Relaxed structures: Au(111) on Nb2O5(110) (B-type pentoxide structure)

The metal film is strained to fit the substrate, and the learned potential PET-MAD placed it. DFT then relaxed the substrate's upper half and the film's two nearest planes, with the rest of the film rigid.

The substrate's slab alone (16 Nb and 40 O atoms), relaxed in r2SCAN+rVV10:
56
Lattice="5.5486 0 0 2.2285 13.2614 0 0 0 28.9872" pbc="T T F"
O 5.2 4.59 5.5
O 3.54 11.22 5.5
O 0.238 0.98 5.635
O 4.127 7.611 5.635
Nb 5.746 2.82 6.123
Nb 4.086 9.451 6.123
O 2.701 0.565 6.574
O 6.59 7.196 6.574
O 1.877 3.055 6.653
Nb 4.892 6.073 6.728
O 5.766 9.686 6.653
Nb 3.232 12.704 6.728
O 4.564 2.692 7.504
O 2.904 9.323 7.504
O 3.436 5.454 7.614
O 7.324 12.084 7.614
Nb 2.927 1.779 7.975
Nb 6.816 8.409 7.975
O 6.145 5.135 8.111
O 4.485 11.765 8.111
O 1.062 0.92 8.455
O 4.951 7.551 8.455
O 3.86 0.566 9.093
O 2.2 7.197 9.093
O 2.501 3.235 9.247
Nb 2.033 5.09 9.238
O 6.39 9.866 9.247
Nb 5.922 11.721 9.238
Nb 5.71 1.072 10.203
O 5.341 2.877 10.216
O 3.902 5.551 10.235
Nb 4.05 7.703 10.203
O 3.681 9.507 10.216
O 2.241 12.181 10.235
O 1.152 5.213 10.954
O 5.04 11.844 10.954
O 1.628 0.997 11.316
O 5.516 7.628 11.316
Nb 4.833 4.404 11.419
Nb 3.173 11.034 11.419
O 4.346 0.672 11.787
O 2.686 7.303 11.787
O 3.212 3.457 11.886
O 7.101 10.088 11.886
Nb 2.87 0.073 12.669
Nb 1.209 6.704 12.669
O 5.883 3.102 12.764
O 5.038 5.585 12.83
O 4.223 9.733 12.764
O 3.378 12.216 12.83
Nb 2.019 3.325 13.265
Nb 5.907 9.955 13.265
O 1.968 5.168 13.756
O 5.856 11.798 13.756
O 2.572 1.555 13.894
O 6.46 8.185 13.894

The strained film alone (40 Au atoms), relaxed in r2SCAN+rVV10:
40
Lattice="5.5486 0 0 2.2285 13.2614 0 0 0 28.9872" pbc="T T F"
Au 2.029 1.379 16.146
Au 4.803 1.379 16.146
Au 0.81 4.031 16.146
Au 3.584 4.031 16.146
Au 2.365 6.684 16.146
Au 5.139 6.684 16.146
Au 3.921 9.336 16.146
Au 6.695 9.336 16.146
Au 2.702 11.988 16.146
Au 5.476 11.988 16.146
Au 0.643 2.335 18.514
Au 3.417 2.335 18.514
Au 2.198 4.987 18.514
Au 4.972 4.987 18.514
Au 3.754 7.639 18.514
Au 6.528 7.639 18.514
Au 2.535 10.292 18.514
Au 5.309 10.292 18.514
Au 4.09 12.944 18.514
Au 6.864 12.944 18.514
Au 0.497 0.626 20.843
Au 3.271 0.626 20.843
Au 2.052 3.278 20.843
Au 4.827 3.278 20.843
Au 3.608 5.93 20.843
Au 6.382 5.93 20.843
Au 2.389 8.583 20.843
Au 5.163 8.583 20.843
Au 3.944 11.235 20.843
Au 6.719 11.235 20.843
Au 1.94 1.51 23.21
Au 4.715 1.51 23.21
Au 0.721 4.162 23.21
Au 3.496 4.162 23.21
Au 2.277 6.814 23.21
Au 5.051 6.814 23.21
Au 3.832 9.467 23.21
Au 6.607 9.467 23.21
Au 2.613 12.119 23.21
Au 5.388 12.119 23.21
